Relaxed structures from a DFT study of the etch step *WO2Cl + *Cl → WO2Cl2(g) (the W is an adatom, and takes Cl from the terrace) on W(110) with 0.9 Cl per nm² on its terrace

They can include metastable forms and reference structures, such as a clean host or a free molecule. Learned potentials proposed many of the starting structures, and made any amorphous part.

A slab (Cl2O2W65), relaxed in r2SCAN+rVV10 with the first 32 atoms held:
69
Lattice="10.9511 0 0 -3.6504 10.3248 0 0 0 22.5" pbc="T T F"
W 0.913 1.291 6
W 3.65 1.291 6
W 6.388 1.291 6
W 9.126 1.291 6
W 0 3.872 6
W 2.738 3.872 6
W 5.475 3.872 6
W 8.213 3.872 6
W -0.913 6.453 6
W 1.825 6.453 6
W 4.563 6.453 6
W 7.301 6.453 6
W -1.825 9.034 6
W 0.913 9.034 6
W 3.65 9.034 6
W 6.388 9.034 6
W 0 0 8.235
W 2.738 0 8.235
W 5.476 0 8.235
W 8.213 0 8.235
W -0.913 2.581 8.235
W 1.825 2.581 8.235
W 4.563 2.581 8.235
W 7.301 2.581 8.235
W -1.825 5.162 8.235
W 0.913 5.162 8.235
W 3.65 5.162 8.235
W 6.388 5.162 8.235
W -2.738 7.744 8.235
W 0 7.744 8.235
W 2.738 7.744 8.235
W 5.475 7.744 8.235
W 3.644 1.268 10.446
W 0.907 1.293 10.483
W 6.384 1.295 10.485
W 9.121 1.305 10.468
W -0.007 3.873 10.468
W 2.734 3.859 10.48
W 5.462 3.892 10.491
W 8.194 3.884 10.484
W 1.831 6.443 10.472
W 4.576 6.444 10.501
W -0.91 6.453 10.469
W 7.311 6.465 10.452
W -1.827 9.032 10.472
W 0.919 9.028 10.474
W 3.649 9.034 10.49
W 6.382 9.044 10.487
W 0.01 0.01 12.631
W 2.743 0.013 12.623
W 5.428 0.032 12.644
W 7.29 2.526 12.647
W 1.797 2.584 12.628
W 10.009 2.577 12.633
W -1.809 5.168 12.622
W 0.895 5.168 12.621
W 5.554 7.714 12.629
W -2.724 7.76 12.617
W 0.017 7.759 12.634
W 8.196 0.039 12.677
W 4.555 2.581 12.686
W 2.697 7.767 12.66
W 3.568 5.167 12.782
W 6.44 5.188 12.78
Cl 4.234 8.603 14.532
O 6.468 4.948 14.77
O 3.648 5.091 14.813
W 4.985 3.872 14.884
Cl 4.855 2.354 16.562

A slab (Cl2O2W65), relaxed in r2SCAN+rVV10 with the first 32 atoms held:
69
Lattice="10.9511 0 0 -3.6504 10.3248 0 0 0 22.5" pbc="T T F"
W 0.913 1.291 6
W 3.65 1.291 6
W 6.388 1.291 6
W 9.126 1.291 6
W 0 3.872 6
W 2.738 3.872 6
W 5.475 3.872 6
W 8.213 3.872 6
W -0.913 6.453 6
W 1.825 6.453 6
W 4.563 6.453 6
W 7.301 6.453 6
W -1.825 9.034 6
W 0.913 9.034 6
W 3.65 9.034 6
W 6.388 9.034 6
W 0 0 8.235
W 2.738 0 8.235
W 5.476 0 8.235
W 8.213 0 8.235
W -0.913 2.581 8.235
W 1.825 2.581 8.235
W 4.563 2.581 8.235
W 7.301 2.581 8.235
W -1.825 5.162 8.235
W 0.913 5.162 8.235
W 3.65 5.162 8.235
W 6.388 5.162 8.235
W -2.738 7.744 8.235
W 0 7.744 8.235
W 2.738 7.744 8.235
W 5.475 7.744 8.235
W 0.908 1.304 10.473
W 3.643 1.268 10.45
W 6.381 1.296 10.478
W 9.128 1.295 10.476
W -0.005 3.875 10.466
W 2.736 3.861 10.479
W 5.459 3.888 10.489
W 8.198 3.884 10.478
W 1.838 6.444 10.478
W 4.57 6.439 10.483
W -0.911 6.454 10.468
W 7.309 6.468 10.467
W -1.83 9.038 10.489
W 0.916 9.029 10.467
W 3.65 9.03 10.474
W 6.39 9.039 10.491
W 2.759 0.017 12.614
W 8.165 0.04 12.635
W 1.801 2.568 12.623
W 7.291 2.554 12.644
W 10.009 2.568 12.637
W -1.811 5.158 12.625
W 0.891 5.162 12.623
W -2.674 7.723 12.643
W 0.006 7.756 12.631
W 2.743 7.768 12.633
W 5.45 7.774 12.634
W 1.831 10.322 12.646
W 10.936 0.029 12.677
W 4.553 2.581 12.683
W 3.569 5.178 12.784
W 6.437 5.171 12.753
Cl 6.962 8.59 14.558
O 6.456 5.033 14.754
O 3.647 5.072 14.82
W 5.018 3.896 14.877
Cl 5.025 2.355 16.537

A slab (Cl2O2W65), relaxed in r2SCAN+rVV10 with the first 32 atoms held:
69
Lattice="10.9511 0 0 -3.6504 10.3248 0 0 0 22.5" pbc="T T F"
W 0.913 1.291 6
W 3.65 1.291 6
W 6.388 1.291 6
W 9.126 1.291 6
W 0 3.872 6
W 2.738 3.872 6
W 5.475 3.872 6
W 8.213 3.872 6
W -0.913 6.453 6
W 1.825 6.453 6
W 4.563 6.453 6
W 7.301 6.453 6
W -1.825 9.034 6
W 0.913 9.034 6
W 3.65 9.034 6
W 6.388 9.034 6
W 0 0 8.235
W 2.738 0 8.235
W 5.476 0 8.235
W 8.213 0 8.235
W -0.913 2.581 8.235
W 1.825 2.581 8.235
W 4.563 2.581 8.235
W 7.301 2.581 8.235
W -1.825 5.162 8.235
W 0.913 5.162 8.235
W 3.65 5.162 8.235
W 6.388 5.162 8.235
W -2.738 7.744 8.235
W 0 7.744 8.235
W 2.738 7.744 8.235
W 5.475 7.744 8.235
W 0.898 1.284 10.466
W 3.621 1.285 10.47
W 6.379 1.295 10.475
W 9.118 1.29 10.469
W 0.018 3.857 10.484
W 2.75 3.859 10.496
W 5.472 3.892 10.459
W 8.212 3.871 10.467
W 1.845 6.446 10.48
W -0.91 6.455 10.474
W 4.569 6.467 10.477
W 7.309 6.458 10.494
W -1.815 9.029 10.47
W 0.915 9.033 10.465
W 3.648 9.038 10.472
W 6.393 9.03 10.492
W 8.214 0.006 12.639
W 10.943 0.009 12.619
W 7.31 2.588 12.646
W 10.016 2.569 12.628
W -1.78 5.124 12.634
W 6.444 5.137 12.628
W 0.899 5.183 12.605
W -0.005 7.737 12.634
W 2.738 7.768 12.63
W -0.907 10.298 12.601
W 1.832 10.318 12.642
W 4.574 2.577 12.661
W -2.707 7.742 12.678
W 5.427 7.792 12.653
W 1.793 2.541 12.816
W 3.647 5.204 12.77
Cl 6.709 6.845 14.56
O 1.932 2.683 14.83
O 3.631 5.081 14.806
W 3.65 3.271 14.919
Cl 4.961 2.36 16.523

A slab (Cl2O2W65), relaxed in r2SCAN+rVV10 with the first 32 atoms held:
69
Lattice="10.9511 0 0 -3.6504 10.3248 0 0 0 22.5" pbc="T T F"
W 0.913 1.291 6
W 3.65 1.291 6
W 6.388 1.291 6
W 9.126 1.291 6
W 0 3.872 6
W 2.738 3.872 6
W 5.475 3.872 6
W 8.213 3.872 6
W -0.913 6.453 6
W 1.825 6.453 6
W 4.563 6.453 6
W 7.301 6.453 6
W -1.825 9.034 6
W 0.913 9.034 6
W 3.65 9.034 6
W 6.388 9.034 6
W 0 0 8.235
W 2.738 0 8.235
W 5.476 0 8.235
W 8.213 0 8.235
W -0.913 2.581 8.235
W 1.825 2.581 8.235
W 4.563 2.581 8.235
W 7.301 2.581 8.235
W -1.825 5.162 8.235
W 0.913 5.162 8.235
W 3.65 5.162 8.235
W 6.388 5.162 8.235
W -2.738 7.744 8.235
W 0 7.744 8.235
W 2.738 7.744 8.235
W 5.475 7.744 8.235
W 3.644 1.268 10.445
W 0.907 1.293 10.482
W 6.384 1.295 10.485
W 9.121 1.305 10.468
W -0.007 3.873 10.467
W 2.735 3.859 10.48
W 5.462 3.893 10.49
W 8.194 3.885 10.484
W 1.831 6.443 10.472
W 4.576 6.444 10.502
W -0.91 6.452 10.469
W 7.311 6.466 10.452
W -1.827 9.032 10.472
W 0.919 9.027 10.474
W 3.649 9.034 10.491
W 6.382 9.044 10.488
W 0.01 0.01 12.631
W 2.743 0.013 12.623
W 5.427 0.031 12.644
W 7.29 2.527 12.646
W 1.798 2.583 12.627
W 10.009 2.577 12.633
W -1.808 5.168 12.622
W 0.896 5.167 12.622
W 5.553 7.714 12.63
W -2.724 7.76 12.617
W 0.016 7.758 12.634
W 8.194 0.041 12.68
W 4.555 2.581 12.682
W 2.697 7.765 12.66
W 3.568 5.164 12.785
W 6.441 5.189 12.78
Cl 4.232 8.599 14.534
O 6.476 4.963 14.77
O 3.655 5.078 14.815
W 5.005 3.87 14.878
Cl 4.98 2.312 16.525

A slab (Cl2O2W65), relaxed in r2SCAN+rVV10 with the first 32 atoms held:
69
Lattice="10.9511 0 0 -3.6504 10.3248 0 0 0 22.5" pbc="T T F"
W 0.913 1.291 6
W 3.65 1.291 6
W 6.388 1.291 6
W 9.126 1.291 6
W 0 3.872 6
W 2.738 3.872 6
W 5.475 3.872 6
W 8.213 3.872 6
W -0.913 6.453 6
W 1.825 6.453 6
W 4.563 6.453 6
W 7.301 6.453 6
W -1.825 9.034 6
W 0.913 9.034 6
W 3.65 9.034 6
W 6.388 9.034 6
W 0 0 8.235
W 2.738 0 8.235
W 5.476 0 8.235
W 8.213 0 8.235
W -0.913 2.581 8.235
W 1.825 2.581 8.235
W 4.563 2.581 8.235
W 7.301 2.581 8.235
W -1.825 5.162 8.235
W 0.913 5.162 8.235
W 3.65 5.162 8.235
W 6.388 5.162 8.235
W -2.738 7.744 8.235
W 0 7.744 8.235
W 2.738 7.744 8.235
W 5.475 7.744 8.235
W 2.725 3.846 10.445
W 0.915 1.289 10.478
W 3.658 1.283 10.474
W 6.396 1.28 10.472
W 9.137 1.304 10.462
W -0.003 3.876 10.482
W 5.473 3.873 10.483
W 8.205 3.883 10.476
W 1.826 6.433 10.476
W -0.912 6.45 10.474
W 4.562 6.459 10.498
W 7.287 6.461 10.494
W -1.815 9.035 10.471
W 0.931 9.024 10.491
W 3.668 9.027 10.504
W 6.397 9.054 10.461
W 0.008 0.004 12.617
W 4.573 2.514 12.626
W 1.821 2.574 12.614
W 7.297 2.584 12.606
W 10.032 2.58 12.628
W 3.608 5.133 12.628
W 0.917 5.173 12.644
W 9.11 5.164 12.64
W 0.01 7.73 12.637
W -2.705 7.752 12.626
W -0.91 10.312 12.639
W 5.418 0.036 12.665
W 8.249 0.004 12.658
W 6.395 5.095 12.727
W 2.754 7.704 12.782
W 5.566 7.792 12.754
O 4.974 4.873 14.3
Cl 3.096 9.606 14.588
W 4.073 6.499 14.819
O 5.49 7.63 14.774
Cl 2.619 6.405 16.549

A slab (Cl2O2W65), relaxed in r2SCAN+rVV10 with the first 32 atoms held:
69
Lattice="10.9511 0 0 -3.6504 10.3248 0 0 0 22.5" pbc="T T F"
W 0.913 1.291 6
W 3.65 1.291 6
W 6.388 1.291 6
W 9.126 1.291 6
W 0 3.872 6
W 2.738 3.872 6
W 5.475 3.872 6
W 8.213 3.872 6
W -0.913 6.453 6
W 1.825 6.453 6
W 4.563 6.453 6
W 7.301 6.453 6
W -1.825 9.034 6
W 0.913 9.034 6
W 3.65 9.034 6
W 6.388 9.034 6
W 0 0 8.235
W 2.738 0 8.235
W 5.476 0 8.235
W 8.213 0 8.235
W -0.913 2.581 8.235
W 1.825 2.581 8.235
W 4.563 2.581 8.235
W 7.301 2.581 8.235
W -1.825 5.162 8.235
W 0.913 5.162 8.235
W 3.65 5.162 8.235
W 6.388 5.162 8.235
W -2.738 7.744 8.235
W 0 7.744 8.235
W 2.738 7.744 8.235
W 5.475 7.744 8.235
W 7.314 6.485 10.441
W 0.902 1.285 10.477
W 3.644 1.272 10.451
W 6.368 1.308 10.515
W 9.107 1.291 10.484
W -0.006 3.871 10.464
W 2.741 3.851 10.464
W 5.463 3.865 10.492
W 8.213 3.865 10.483
W -0.897 6.445 10.479
W 1.825 6.45 10.468
W 4.585 6.463 10.476
W -1.825 9.032 10.483
W 0.915 9.033 10.47
W 3.666 9.029 10.494
W 6.384 9.04 10.491
W 5.467 0.004 12.643
W 1.799 2.54 12.58
W 10.014 2.59 12.629
W -1.744 5.187 12.62
W 3.599 5.174 12.635
W 6.439 5.194 12.576
W -2.721 7.75 12.608
W 0.016 7.761 12.639
W 2.724 7.774 12.606
W -0.907 10.312 12.623
W 7.289 10.32 12.64
W 0.911 5.172 12.68
W 4.559 10.324 12.651
W 4.475 2.515 12.847
W 7.357 2.608 12.754
W 5.483 7.71 12.787
O 6.874 4.01 14.253
W 5.044 4.688 14.678
O 4.568 2.872 14.762
Cl 2.542 5.169 15.005
Cl 5.547 6.984 15.384

A slab (Cl2O2W65), relaxed in r2SCAN+rVV10 with the first 32 atoms held:
69
Lattice="10.9511 0 0 -3.6504 10.3248 0 0 0 22.5" pbc="T T F"
W 0.913 1.291 6
W 3.65 1.291 6
W 6.388 1.291 6
W 9.126 1.291 6
W 0 3.872 6
W 2.738 3.872 6
W 5.475 3.872 6
W 8.213 3.872 6
W -0.913 6.453 6
W 1.825 6.453 6
W 4.563 6.453 6
W 7.301 6.453 6
W -1.825 9.034 6
W 0.913 9.034 6
W 3.65 9.034 6
W 6.388 9.034 6
W 0 0 8.235
W 2.738 0 8.235
W 5.476 0 8.235
W 8.213 0 8.235
W -0.913 2.581 8.235
W 1.825 2.581 8.235
W 4.563 2.581 8.235
W 7.301 2.581 8.235
W -1.825 5.162 8.235
W 0.913 5.162 8.235
W 3.65 5.162 8.235
W 6.388 5.162 8.235
W -2.738 7.744 8.235
W 0 7.744 8.235
W 2.738 7.744 8.235
W 5.475 7.744 8.235
W 0.912 1.288 10.486
W 3.648 1.281 10.472
W 6.361 1.304 10.502
W 9.126 1.284 10.472
W 2.741 3.841 10.464
W -0.011 3.875 10.476
W 5.449 3.859 10.468
W 8.225 3.865 10.462
W -0.902 6.451 10.476
W 1.814 6.459 10.462
W 4.59 6.466 10.468
W 7.298 6.484 10.464
W -1.824 9.037 10.486
W 0.912 9.04 10.472
W 3.678 9.021 10.502
W 6.39 9.044 10.472
W 2.763 0.021 12.639
W 5.46 0.031 12.65
W 7.339 2.528 12.606
W 1.824 2.556 12.592
W 10.032 2.558 12.635
W 6.443 5.14 12.561
W 3.595 5.185 12.562
W -2.738 7.769 12.592
W 0.006 7.767 12.635
W 2.7 7.796 12.605
W 7.276 10.304 12.639
W -1.798 5.136 12.665
W 0.886 5.189 12.665
W 4.578 10.294 12.65
W 4.576 2.636 13.044
W 5.462 7.688 13.045
W 5.019 5.162 14.668
O 4.776 3.209 14.847
O 5.267 7.114 14.849
Cl 7.478 4.913 14.941
Cl 2.561 5.409 14.942
